Relaxed structures from a DFT study of interstitial F at the 30° Shockley partial in Si (Fd-3m)

They can include metastable forms and reference structures, such as a clean host or a free molecule. Learned potentials proposed many of the starting structures, and made any amorphous part.

The defect in the dipole's cell (FSi576, charge -1), relaxed in r2SCAN:
577
Lattice="20.5541 -18.8822 0.9265 19.5229 18.8822 -0.7957 0 0 15.3992" pbc="T T T"
Si 11.993 9.033 -0.318
Si 27.567 9.824 -0.264
Si 16.5 5.888 -0.151
Si 25.385 6.666 -0.174
Si 25.363 9.015 -0.184
Si 14.234 9.811 -0.201
Si 14.259 12.178 -0.177
Si 16.551 3.531 -0.085
Si 23.23 3.527 -0.071
Si 23.174 5.88 -0.125
Si 18.726 6.666 -0.123
Si 18.707 9.023 -0.137
Si 20.931 9.805 -0.133
Si 20.939 12.162 -0.104
Si 23.159 12.948 -0.13
Si 16.501 12.954 -0.113
Si 23.194 15.305 -0.064
Si 21.021 2.739 -0.047
Si 16.56 15.313 -0.037
Si 18.802 16.107 -0.014
Si 12.379 -0.412 0.14
Si 18.912 -0.399 0.081
Si 14.55 0.388 0.067
Si 21.116 0.385 0.061
Si 12.422 -2.78 0.266
Si 25.752 -2.741 0.251
Si 28.093 -6.65 0.402
Si 10.288 -6.037 0.436
Si 10.284 -3.729 0.436
Si 30.336 -3.423 0.445
Si 30.329 -5.819 0.504
Si 8.047 -6.727 0.556
Si 5.878 -2.773 0.672
Si 32.625 -2.727 0.83
Si 5.953 -0.392 0.85
Si 3.79 0.41 0.943
Si 39.553 -0.407 1.073
Si 37.361 0.394 1.126
Si 4.064 2.765 1.164
Si 6.332 3.532 1.244
Si 32.974 -0.414 1.312
Si 6.377 5.897 1.319
Si 33.122 3.606 1.433
Si 33.138 5.943 1.479
Si 8.626 6.652 1.518
Si 30.887 0.595 1.555
Si 28.7 6.716 1.609
Si 28.687 9.052 1.633
Si 10.876 9.848 1.579
Si 9.186 -0.625 1.717
Si 10.95 2.695 1.68
Si 30.909 2.914 1.655
Si 13.136 5.881 1.68
Si 26.507 5.887 1.738
Si 15.357 9.03 1.738
Si 13.174 3.517 1.761
Si 26.56 3.532 1.79
Si 19.844 5.879 1.81
Si 15.368 6.668 1.758
Si 22.062 6.662 1.8
Si 22.039 9.015 1.788
Si 17.59 9.809 1.784
Si 24.255 9.797 1.751
Si 24.254 12.146 1.776
Si 17.607 12.169 1.815
Si 19.837 12.953 1.831
Si 24.471 0.389 1.943
Si 17.681 2.743 1.862
Si 24.357 2.743 1.853
Si 19.899 3.524 1.867
Si 19.888 15.31 1.904
Si 22.114 16.107 1.885
Si 15.595 -0.401 2.041
Si 22.269 -0.4 1.98
Si 28.839 -0.379 1.968
Si 11.246 0.368 2.037
Si 17.8 0.39 2.003
Si 17.961 -16.118 2.099
Si 20.187 -15.321 2.081
Si 20.179 -3.536 2.112
Si 15.725 -2.755 2.128
Si 22.396 -2.753 2.117
Si 20.238 -12.964 2.152
Si 15.823 -12.157 2.204
Si 22.468 -12.178 2.168
Si 15.823 -9.809 2.23
Si 22.486 -9.819 2.197
Si 18.038 -9.026 2.193
Si 24.719 -9.038 2.244
Si 18.016 -6.674 2.179
Si 24.71 -6.676 2.221
Si 13.57 -5.908 2.243
Si 20.233 -5.89 2.169
Si 13.527 -3.555 2.192
Si 26.905 -3.52 2.215
Si 11.387 -9.069 2.349
Si 26.94 -5.883 2.299
Si 9.17 -2.885 2.328
Si 29.129 -2.701 2.305
Si 29.201 -9.847 2.402
Si 11.375 -6.731 2.371
Si 31.45 -6.651 2.465
Si 6.942 -5.957 2.5
Si 6.961 -3.618 2.547
Si 33.702 -5.907 2.668
Si 33.746 -3.545 2.749
Si 7.258 0.366 2.698
Si 36.014 -2.773 2.824
Si 2.72 -0.406 2.861
Si 0.53 0.398 2.916
Si 36.3 -0.419 3.057
Si 34.139 0.378 3.194
Si 7.478 2.707 3.151
Si 34.192 2.76 3.317
Si 32.026 6.708 3.424
Si 9.748 3.435 3.536
Si 9.753 5.827 3.477
Si 29.789 6.005 3.538
Si 11.992 9.033 3.533
Si 29.81 3.691 3.574
Si 11.988 6.652 3.577
Si 27.582 9.81 3.585
Si 14.318 2.736 3.728
Si 27.666 2.761 3.719
Si 16.495 5.883 3.7
Si 23.184 5.88 3.722
Si 18.722 6.664 3.727
Si 25.396 6.669 3.671
Si 18.707 9.022 3.711
Si 25.369 9.02 3.664
Si 14.232 9.814 3.653
Si 20.931 9.806 3.716
Si 14.254 12.182 3.68
Si 20.945 12.164 3.744
Si 23.168 12.95 3.717
Si 16.496 12.955 3.743
Si 21.029 2.74 3.8
Si 16.544 3.525 3.766
Si 23.239 3.526 3.775
Si 16.549 15.314 3.822
Si 23.216 15.308 3.781
Si 18.79 16.106 3.844
Si 18.954 -0.397 3.92
Si 25.549 -0.391 3.904
Si 14.437 0.385 3.948
Si 21.157 0.387 3.9
Si 27.737 0.398 3.877
Si 21.275 -16.115 3.999
Si 16.876 -15.318 4.049
Si 23.517 -15.321 4.023
Si 19.056 -2.751 4.026
Si 12.225 -0.43 4.046
Si 16.915 -12.962 4.113
Si 23.575 -12.961 4.096
Si 19.134 -12.174 4.086
Si 19.145 -9.817 4.115
Si 21.368 -9.033 4.118
Si 21.352 -6.676 4.103
Si 16.902 -5.894 4.105
Si 23.577 -5.895 4.131
Si 16.848 -3.541 4.052
Si 23.53 -3.538 4.064
Si 12.415 -2.776 4.123
Si 25.749 -2.74 4.104
Si 25.817 -12.185 4.161
Si 12.508 -9.842 4.244
Si 25.844 -9.818 4.183
Si 14.712 -9.033 4.165
Si 14.692 -6.683 4.156
Si 28.084 -9.035 4.299
Si 28.093 -6.654 4.251
Si 10.245 -5.917 4.293
Si 10.225 -3.556 4.3
Si 30.342 -3.442 4.293
Si 8.045 -6.727 4.407
Si 30.33 -5.83 4.352
Si 5.919 -2.791 4.514
Si 6.134 -0.429 4.637
Si 30.873 0.599 4.602
Si 32.623 -2.717 4.662
Si 3.927 0.392 4.747
Si 32.918 -0.382 5.044
Si 39.503 -0.409 4.965
Si 37.314 0.392 5.032
Si 4.083 2.756 5.003
Si 6.346 3.521 5.077
Si 6.385 5.89 5.16
Si 33.115 3.597 5.261
Si 33.132 5.935 5.326
Si 30.929 2.8 5.394
Si 8.631 6.649 5.363
Si 10.875 9.847 5.43
Si 10.922 2.681 5.545
Si 13.127 5.87 5.533
Si 28.7 6.715 5.499
Si 28.688 9.052 5.502
Si 13.158 3.502 5.615
Si 26.549 3.541 5.641
Si 26.502 5.894 5.594
Si 15.362 6.66 5.609
Si 22.063 6.662 5.645
Si 15.356 9.023 5.586
Si 22.038 9.014 5.636
Si 17.59 9.804 5.633
Si 24.254 9.795 5.599
Si 24.25 12.144 5.63
Si 29.024 -0.339 5.737
Si 17.685 2.744 5.708
Si 24.35 2.743 5.709
Si 19.901 3.526 5.713
Si 19.846 5.88 5.657
Si 17.611 12.164 5.661
Si 19.842 12.951 5.677
Si 19.897 15.309 5.747
Si 22.125 16.107 5.726
Si 15.629 -0.402 5.845
Si 17.824 0.391 5.822
Si 24.452 0.388 5.824
Si 20.181 -15.319 5.938
Si 22.253 -0.401 5.851
Si 17.953 -16.118 5.958
Si 20.234 -12.962 6.005
Si 22.464 -12.173 6.021
Si 22.487 -9.814 6.047
Si 18.036 -9.028 6.044
Si 18.013 -6.675 6.033
Si 20.23 -5.892 6.022
Si 13.533 -3.558 6.04
Si 20.176 -3.537 5.964
Si 15.73 -2.756 5.969
Si 22.392 -2.754 5.969
Si 11.089 0.348 5.986
Si 15.818 -12.162 6.051
Si 15.82 -9.813 6.08
Si 24.72 -9.032 6.095
Si 24.716 -6.669 6.071
Si 13.575 -5.911 6.085
Si 26.949 -5.874 6.146
Si 26.922 -3.506 6.062
Si 29.153 -2.676 6.141
Si 11.388 -9.072 6.173
Si 11.378 -6.735 6.172
Si 29.202 -9.849 6.25
Si 31.445 -6.652 6.317
Si 9.144 -2.875 6.306
Si 6.936 -5.959 6.354
Si 6.944 -3.622 6.425
Si 33.691 -5.89 6.521
Si 33.728 -3.519 6.6
Si 35.993 -2.763 6.68
Si 2.784 -0.406 6.66
Si 0.592 0.397 6.727
Si 7.094 0.395 6.651
Si 36.15 -0.4 6.936
Si 9.143 -0.622 6.961
Si 33.935 0.412 7.039
Si 7.449 2.725 7.021
Si 34.155 2.774 7.168
Si 9.746 5.832 7.331
Si 32.025 6.711 7.272
Si 9.733 3.444 7.392
Si 29.855 3.543 7.376
Si 29.825 5.901 7.385
Si 11.985 6.652 7.428
Si 11.993 9.032 7.381
Si 27.568 9.822 7.432
Si 16.501 5.887 7.548
Si 25.384 6.668 7.522
Si 25.363 9.017 7.515
Si 14.233 9.813 7.497
Si 14.258 12.181 7.519
Si 27.84 0.411 7.643
Si 14.331 2.736 7.574
Si 27.663 2.761 7.563
Si 16.551 3.531 7.613
Si 23.228 3.527 7.625
Si 23.174 5.88 7.572
Si 18.726 6.666 7.576
Si 18.708 9.022 7.561
Si 20.932 9.805 7.565
Si 20.941 12.161 7.595
Si 23.16 12.947 7.569
Si 16.501 12.954 7.585
Si 23.196 15.304 7.635
Si 25.63 -0.393 7.734
Si 21.02 2.739 7.651
Si 16.56 15.314 7.659
Si 18.803 16.106 7.686
Si 21.29 -16.116 7.841
Si 12.379 -0.412 7.839
Si 18.912 -0.399 7.777
Si 14.549 0.388 7.766
Si 21.116 0.385 7.754
Si 16.857 -15.323 7.902
Si 23.529 -15.323 7.863
Si 23.581 -12.963 7.94
Si 19.127 -12.176 7.938
Si 16.84 -3.539 7.904
Si 23.533 -3.535 7.912
Si 19.048 -2.752 7.877
Si 25.758 -2.744 7.95
Si 16.905 -12.965 7.964
Si 25.823 -12.191 8.006
Si 19.144 -9.819 7.965
Si 25.846 -9.822 8.03
Si 14.705 -9.037 8.015
Si 21.368 -9.033 7.969
Si 14.681 -6.687 8.008
Si 21.355 -6.675 7.952
Si 16.892 -5.893 7.957
Si 23.581 -5.893 7.98
Si 12.422 -2.78 7.965
Si 12.492 -9.825 8.095
Si 28.084 -9.037 8.148
Si 28.089 -6.655 8.102
Si 10.288 -6.037 8.135
Si 10.284 -3.729 8.136
Si 30.328 -3.44 8.143
Si 30.325 -5.83 8.205
Si 8.048 -6.728 8.254
Si 5.879 -2.772 8.37
Si 32.599 -2.712 8.53
Si 5.957 -0.391 8.548
Si 3.795 0.41 8.641
Si 39.553 -0.408 8.77
Si 37.36 0.394 8.82
Si 4.066 2.765 8.863
Si 6.333 3.532 8.943
Si 32.819 -0.37 8.984
Si 6.378 5.896 9.019
Si 33.112 3.601 9.135
Si 33.13 5.94 9.18
Si 8.627 6.651 9.217
Si 30.9 2.876 9.349
Si 28.698 6.719 9.305
Si 28.685 9.056 9.331
Si 10.877 9.844 9.279
Si 9.187 -0.625 9.417
Si 10.95 2.695 9.38
Si 13.136 5.881 9.38
Si 26.503 5.895 9.437
Si 15.358 9.03 9.435
Si 24.254 9.797 9.45
Si 13.174 3.517 9.461
Si 26.548 3.543 9.488
Si 19.843 5.879 9.509
Si 15.368 6.668 9.457
Si 22.061 6.662 9.498
Si 22.038 9.015 9.487
Si 17.591 9.808 9.483
Si 24.254 12.146 9.476
Si 17.608 12.168 9.512
Si 19.839 12.952 9.529
Si 28.824 -0.373 9.644
Si 24.461 0.389 9.632
Si 17.68 2.743 9.561
Si 24.349 2.744 9.551
Si 19.898 3.525 9.566
Si 19.891 15.309 9.601
Si 22.116 16.106 9.584
Si 15.594 -0.401 9.739
Si 22.26 -0.401 9.673
Si 11.246 0.368 9.736
Si 17.799 0.389 9.7
Si 17.963 -16.119 9.798
Si 20.188 -15.321 9.78
Si 20.177 -3.537 9.811
Si 15.724 -2.755 9.827
Si 22.393 -2.754 9.816
Si 20.238 -12.964 9.851
Si 15.818 -12.162 9.905
Si 22.468 -12.178 9.868
Si 15.82 -9.812 9.929
Si 22.486 -9.819 9.896
Si 18.035 -9.029 9.892
Si 24.719 -9.038 9.943
Si 18.014 -6.676 9.879
Si 24.709 -6.676 9.921
Si 13.569 -5.908 9.942
Si 20.231 -5.892 9.869
Si 13.526 -3.555 9.891
Si 26.904 -3.522 9.917
Si 11.386 -9.068 10.048
Si 26.941 -5.886 10
Si 9.171 -2.885 10.027
Si 29.128 -2.699 10.001
Si 30.889 0.618 9.965
Si 29.201 -9.848 10.102
Si 11.374 -6.73 10.071
Si 31.451 -6.655 10.163
Si 6.942 -5.955 10.197
Si 6.961 -3.617 10.245
Si 33.701 -5.901 10.362
Si 33.743 -3.536 10.438
Si 7.259 0.366 10.398
Si 36.014 -2.773 10.519
Si 2.726 -0.407 10.557
Si 0.539 0.398 10.608
Si 36.288 -0.418 10.739
Si 34.118 0.375 10.84
Si 7.478 2.707 10.851
Si 34.194 2.757 11.012
Si 32.025 6.709 11.126
Si 9.748 3.435 11.236
Si 29.791 3.715 11.243
Si 9.753 5.827 11.177
Si 29.782 6.024 11.239
Si 11.993 9.032 11.233
Si 11.989 6.651 11.277
Si 14.233 9.813 11.349
Si 27.578 9.817 11.281
Si 14.318 2.736 11.427
Si 27.65 2.765 11.413
Si 16.495 5.883 11.399
Si 23.181 5.881 11.421
Si 18.722 6.664 11.427
Si 25.392 6.671 11.372
Si 18.707 9.022 11.411
Si 25.367 9.022 11.365
Si 20.931 9.806 11.415
Si 14.255 12.181 11.373
Si 20.945 12.164 11.443
Si 23.168 12.95 11.417
Si 16.498 12.953 11.44
Si 27.673 0.395 11.528
Si 21.026 2.741 11.5
Si 16.544 3.525 11.466
Si 23.235 3.527 11.475
Si 16.552 15.312 11.516
Si 23.217 15.308 11.481
Si 18.793 16.105 11.539
Si 18.948 -0.397 11.617
Si 25.504 -0.399 11.602
Si 14.438 0.386 11.647
Si 21.149 0.387 11.595
Si 21.277 -16.115 11.697
Si 16.879 -15.319 11.746
Si 23.518 -15.32 11.722
Si 19.054 -2.751 11.725
Si 12.226 -0.429 11.746
Si 16.914 -12.962 11.812
Si 23.576 -12.961 11.796
Si 19.133 -12.175 11.785
Si 19.144 -9.818 11.814
Si 21.367 -9.034 11.818
Si 21.349 -6.678 11.803
Si 16.901 -5.894 11.805
Si 23.575 -5.898 11.831
Si 16.847 -3.541 11.751
Si 23.524 -3.541 11.764
Si 12.415 -2.775 11.822
Si 25.742 -2.744 11.804
Si 25.818 -12.185 11.861
Si 12.507 -9.84 11.945
Si 25.844 -9.818 11.882
Si 14.711 -9.032 11.864
Si 14.691 -6.683 11.855
Si 28.084 -9.035 11.999
Si 28.093 -6.655 11.952
Si 10.244 -5.916 11.992
Si 10.225 -3.555 12
Si 30.344 -3.448 11.99
Si 8.043 -6.722 12.105
Si 30.332 -5.835 12.05
Si 5.919 -2.792 12.213
Si 6.134 -0.429 12.337
Si 32.63 -2.73 12.361
Si 3.927 0.392 12.446
Si 30.915 0.61 12.406
Si 39.511 -0.409 12.65
Si 32.972 -0.398 12.741
Si 37.326 0.395 12.708
Si 4.083 2.756 12.703
Si 6.346 3.521 12.777
Si 6.386 5.89 12.86
Si 33.128 3.6 12.959
Si 33.136 5.939 13.028
Si 30.922 2.862 13.074
Si 8.631 6.649 13.063
Si 10.876 9.847 13.13
Si 10.922 2.681 13.245
Si 13.127 5.87 13.233
Si 28.689 6.734 13.196
Si 28.683 9.066 13.199
Si 13.159 3.502 13.315
Si 26.548 3.538 13.347
Si 26.499 5.893 13.294
Si 15.362 6.661 13.308
Si 22.063 6.662 13.346
Si 15.356 9.024 13.285
Si 22.037 9.014 13.336
Si 17.59 9.804 13.333
Si 24.253 9.795 13.3
Si 24.25 12.144 13.33
Si 28.95 -0.347 13.376
Si 17.685 2.744 13.408
Si 24.346 2.745 13.409
Si 19.901 3.526 13.414
Si 19.845 5.88 13.357
Si 17.611 12.164 13.361
Si 19.841 12.951 13.377
Si 19.896 15.31 13.446
Si 22.124 16.107 13.425
Si 15.63 -0.401 13.546
Si 22.234 -0.403 13.549
Si 17.825 0.391 13.523
Si 24.425 0.39 13.525
Si 20.183 -15.318 13.636
Si 17.956 -16.117 13.656
Si 20.236 -12.961 13.704
Si 22.465 -12.173 13.72
Si 22.487 -9.813 13.747
Si 18.036 -9.028 13.744
Si 18.012 -6.675 13.733
Si 20.229 -5.893 13.721
Si 13.533 -3.557 13.74
Si 20.173 -3.538 13.663
Si 15.73 -2.755 13.669
Si 22.388 -2.755 13.669
Si 11.089 0.348 13.687
Si 15.822 -12.16 13.751
Si 15.821 -9.811 13.78
Si 24.721 -9.031 13.795
Si 24.716 -6.668 13.771
Si 13.575 -5.91 13.785
Si 26.95 -5.871 13.847
Si 26.919 -3.502 13.764
Si 29.154 -2.674 13.832
Si 11.387 -9.07 13.873
Si 11.378 -6.733 13.872
Si 29.203 -9.849 13.951
Si 31.447 -6.651 14.018
Si 9.144 -2.874 14.006
Si 6.936 -5.959 14.055
Si 6.943 -3.622 14.125
Si 33.697 -5.901 14.217
Si 33.739 -3.535 14.299
Si 36.003 -2.767 14.375
Si 2.78 -0.405 14.359
Si 0.587 0.398 14.424
Si 7.093 0.395 14.352
Si 36.195 -0.403 14.612
Si 9.142 -0.622 14.661
Si 33.999 0.394 14.74
Si 7.448 2.725 14.721
Si 34.16 2.764 14.868
Si 9.746 5.832 15.031
Si 32.026 6.712 14.973
Si 9.732 3.443 15.092
Si 29.852 3.575 15.079
Si 29.816 5.923 15.073
Si 11.984 6.652 15.128
F 30.768 0.51 15.245
Si 27.81 0.388 15.34
Si 14.331 2.736 15.274
Si 27.672 2.746 15.261
Si 25.602 -0.392 15.426
Si 21.289 -16.115 15.541
Si 16.858 -15.323 15.601
Si 23.529 -15.323 15.563
Si 23.581 -12.963 15.64
Si 19.129 -12.176 15.637
Si 16.84 -3.538 15.604
Si 23.53 -3.536 15.611
Si 19.048 -2.752 15.578
Si 16.908 -12.964 15.663
Si 25.824 -12.19 15.705
Si 19.145 -9.819 15.664
Si 25.847 -9.82 15.73
Si 14.706 -9.035 15.715
Si 21.368 -9.033 15.669
Si 14.682 -6.685 15.708
Si 21.354 -6.676 15.652
Si 16.892 -5.893 15.657
Si 23.579 -5.893 15.679
Si 12.493 -9.824 15.794
Si 28.086 -9.033 15.847
